Relaxed structures from a DFT study of these cases:
- tricarbonyl(trimethylenemethane)ruthenium adsorbed on a full inhibitor layer of 1,3-dimethylimidazol-2-ylidene (bound by IMe + H* → C5H9N2*; 0.7 per nm²) on amorphous SiO2 with 4.1 OH per nm²
- the reaction O-H* + Ru(tmm)(CO)3 → O-Ru(CO)3(tmm·H)* (Ru(tmm)(CO)3 = tricarbonyl(trimethylenemethane)ruthenium) at a full inhibitor layer of 1,3-dimethylimidazol-2-ylidene (bound by IMe + H* → C5H9N2*; 0.7 per nm²) on amorphous SiO2 with 4.1 OH per nm²
- the reaction Ru(tmm)(CO)3 → Ru(tmm)(CO)2* + CO (Ru(tmm)(CO)3 = tricarbonyl(trimethylenemethane)ruthenium) at a full inhibitor layer of 1,3-dimethylimidazol-2-ylidene (bound by IMe + H* → C5H9N2*; 0.7 per nm²) on amorphous SiO2 with 4.1 OH per nm²

They can include metastable forms and reference structures, such as a clean host or a free molecule. Learned potentials proposed many of the starting structures, and made any amorphous part.

A slab (C12H26N2O63RuSi29), relaxed in r2SCAN+rVV10 with the first 34 atoms held:
133
Lattice="12.0481 0 0 -0.1842 12.0409 0 0 0 27.5" pbc="T T F"
H 6.495 8.504 6
H 1.397 2.37 6.221
H 5.891 4.253 6.189
H 11.44 11.547 6.235
O 0.269 11.591 6.618
O 0.771 2.226 6.933
O 8.161 3.645 7.092
H 10.633 4.226 7.212
Si 6.606 3.958 7.436
Si 6.571 8.685 7.449
Si 0.771 0.764 7.654
O 7.192 10.182 7.743
H 2.94 4.14 7.884
Si 9.444 3.98 8.027
O 5.941 2.668 8.148
O 7.549 7.546 8.092
O 5.076 8.57 8.086
O 2.237 0.405 8.21
O 6.488 5.182 8.481
O 9.145 0.083 8.704
O 11.695 0.874 8.784
O 9.067 5.368 8.81
O 3.884 10.753 8.875
O 9.703 2.679 8.951
Si 7.654 6.183 8.968
Si 7.948 10.878 9
Si 3.326 0.06 9.347
Si 10.2 1.178 9.301
Si 4.285 9.267 9.312
O 8.806 9.659 9.647
O 2.968 8.441 9.835
O 6.863 11.426 10.101
O 5.329 9.28 10.562
O 2.308 11.819 10.685
Si 3.021 4.292 9.33
O 3.021 5.887 9.472
O 4.47 1.163 9.66
Si 5.368 2.51 9.665
O 4.387 3.742 9.996
O 1.809 3.582 10.142
O 7.308 6.422 10.53
Si 2.841 7.024 10.573
O 6.541 2.61 10.789
O 10.364 1.1 10.9
Si 9.185 9.46 11.218
O 1.386 6.8 11.256
O 11.732 3.284 11.543
O 10.667 9.995 11.506
O 4.116 7.036 11.595
Si 1.296 3.313 11.657
O 8.998 7.944 11.706
Si 7.111 11.492 11.707
O 9.049 3.18 11.772
Si 10.459 2.366 11.917
Si 4.972 8.4 11.912
O 7.999 0.853 12.012
Si 7.622 2.421 11.986
Si 7.664 7.055 11.971
Si 2 0.287 12.136
O 8.154 10.337 12.106
O 1.96 1.925 12.22
O 0.319 11.803 12.351
O 6.405 7.968 12.499
O 1.698 4.593 12.612
Si 1.137 6.134 12.72
O 5.872 11.371 12.745
Si 11.416 10.592 12.805
O 4.003 9.261 12.874
O 7.927 5.986 13.137
O 11.694 6.157 13.328
O 2.745 11.616 13.266
O 10.741 1.835 13.405
O 0.252 9.353 13.352
O 7.089 2.736 13.474
H 5.55 5.193 13.735
O 1.951 7.179 13.688
H 3.772 5.045 13.772
O 10.36 11.235 13.873
Si 3.372 10.286 13.961
C 4.693 4.824 14.3
H 4.795 3.753 14.449
Si 1.149 8.458 14.358
Si 5.96 11.318 14.398
Si 10.315 0.703 14.479
H 8.01 10.415 14.557
Si 8.292 6.3 14.73
O 9.677 7.192 14.673
O 8.763 0.992 14.809
H 2.29 3.483 14.791
Si 11.161 6.591 14.842
Si 7.403 1.905 14.871
O 2.307 9.463 14.883
O 7.113 10.28 14.886
O 4.565 10.722 14.946
O 6.249 0.766 14.991
H 3.725 7.318 15.077
H 7.072 8.174 15.102
H 3.934 1.694 15.369
O 7.127 7.246 15.367
O 0.135 7.756 15.401
O 8.52 4.987 15.572
N 4.671 5.484 15.6
O 11.254 0.758 15.79
C 1.817 3.328 15.754
H 7.872 3.882 15.842
O 11.158 5.325 15.84
C 4.26 6.764 15.826
H 0.87 3.831 15.91
H 10.226 4.987 15.902
O 7.354 2.934 16.076
C 3.417 1.586 16.315
H 11.269 1.565 16.311
C 2.111 2.13 16.46
H 5.916 4.117 16.709
C 5.308 5.021 16.692
H 3.705 0.725 16.905
C 4.662 7.097 17.085
Ru 3.255 3.507 17.493
N 5.325 6.02 17.594
H 4.528 8.006 17.645
C 1.643 2.143 17.828
O 10.043 3.035 17.817
H 0.711 2.646 18.055
C 9.212 3.606 18.323
C 2.481 5.028 18.297
H 1.896 1.309 18.473
O 1.957 5.915 18.81
H 6.629 5.093 18.915
C 5.927 5.923 18.912
C 4.303 2.979 18.967
H 6.461 6.848 19.118
H 5.153 5.758 19.661
O 4.859 2.587 19.897

A slab (C11H26N2O62RuSi29), relaxed in r2SCAN+rVV10 with the first 34 atoms held:
131
Lattice="12.0481 0 0 -0.1842 12.0409 0 0 0 27.5" pbc="T T F"
H 6.495 8.504 6
H 1.397 2.37 6.221
H 5.891 4.253 6.189
H 11.44 11.547 6.235
O 0.269 11.591 6.618
O 0.771 2.226 6.933
O 8.161 3.645 7.092
H 10.633 4.226 7.212
Si 6.606 3.958 7.436
Si 6.571 8.685 7.449
Si 0.771 0.764 7.654
O 7.192 10.182 7.743
H 2.94 4.14 7.884
Si 9.444 3.98 8.027
O 5.941 2.668 8.148
O 7.549 7.546 8.092
O 5.076 8.57 8.086
O 2.237 0.405 8.21
O 6.488 5.182 8.481
O 9.145 0.083 8.704
O 11.695 0.874 8.784
O 9.067 5.368 8.81
O 3.884 10.753 8.875
O 9.703 2.679 8.951
Si 7.654 6.183 8.968
Si 7.948 10.878 9
Si 3.326 0.06 9.347
Si 10.2 1.178 9.301
Si 4.285 9.267 9.312
O 8.806 9.659 9.647
O 2.968 8.441 9.835
O 6.863 11.426 10.101
O 5.329 9.28 10.562
O 2.308 11.819 10.685
Si 3.023 4.293 9.329
O 3.021 5.888 9.471
O 4.469 1.164 9.66
Si 5.37 2.51 9.667
O 4.39 3.745 9.995
O 1.814 3.583 10.145
O 7.307 6.42 10.53
Si 2.842 7.023 10.573
O 6.535 2.609 10.8
O 10.366 1.103 10.899
Si 9.185 9.458 11.218
O 1.388 6.798 11.258
O 11.73 3.292 11.532
O 10.668 9.992 11.504
O 4.117 7.036 11.595
Si 1.293 3.314 11.656
O 8.998 7.942 11.704
Si 7.114 11.492 11.708
O 9.045 3.184 11.768
Si 10.457 2.374 11.908
Si 4.973 8.4 11.911
O 8.006 0.852 12.007
Si 7.623 2.419 11.993
Si 7.665 7.053 11.972
Si 1.997 0.285 12.136
O 8.153 10.334 12.105
O 1.952 1.924 12.222
O 0.316 11.801 12.349
O 6.405 7.967 12.498
O 1.691 4.59 12.619
Si 1.134 6.134 12.722
O 5.876 11.377 12.75
Si 11.418 10.586 12.803
O 4.005 9.261 12.874
O 7.924 5.985 13.138
O 11.69 6.161 13.327
O 0.258 9.348 13.345
O 2.742 11.613 13.265
O 10.747 1.845 13.396
O 7.105 2.722 13.49
H 5.453 5.316 13.667
O 1.952 7.173 13.694
H 3.699 5.028 13.801
O 10.363 11.228 13.873
Si 3.373 10.286 13.959
C 4.663 4.865 14.269
H 4.858 3.802 14.376
Si 1.15 8.455 14.357
Si 5.966 11.316 14.403
Si 10.339 0.706 14.468
H 8.013 10.415 14.581
Si 8.287 6.3 14.732
O 9.671 7.198 14.671
O 8.785 0.964 14.807
Si 11.153 6.593 14.841
Si 7.433 1.889 14.886
H 2.155 3.671 14.932
O 2.308 9.461 14.883
O 7.11 10.265 14.884
O 4.564 10.727 14.944
O 6.271 0.757 15.009
H 3.835 1.823 15.123
H 7.07 8.176 15.102
H 3.693 7.324 15.168
O 7.121 7.247 15.366
O 0.131 7.757 15.399
O 8.518 4.994 15.581
N 4.675 5.481 15.589
O 11.308 0.799 15.757
O 11.15 5.328 15.837
C 1.792 3.406 15.918
H 7.914 3.865 15.864
H 10.216 4.998 15.919
C 4.254 6.745 15.878
H 11.661 1.66 15.994
C 3.421 1.606 16.101
O 7.405 2.914 16.094
H 0.878 3.895 16.234
C 2.147 2.133 16.447
H 3.759 0.684 16.554
H 5.971 4.085 16.608
C 5.349 4.983 16.641
C 4.69 7.032 17.138
Ru 3.41 3.38 17.504
N 5.379 5.944 17.582
H 4.562 7.915 17.739
C 1.827 1.986 17.851
H 0.925 2.451 18.232
H 2.137 1.083 18.362
C 2.763 4.791 18.572
C 4.616 2.687 18.778
H 6.643 4.903 18.852
C 6.054 5.815 18.862
H 6.712 6.671 18.996
O 2.329 5.609 19.257
O 5.275 2.203 19.587
H 5.319 5.772 19.665
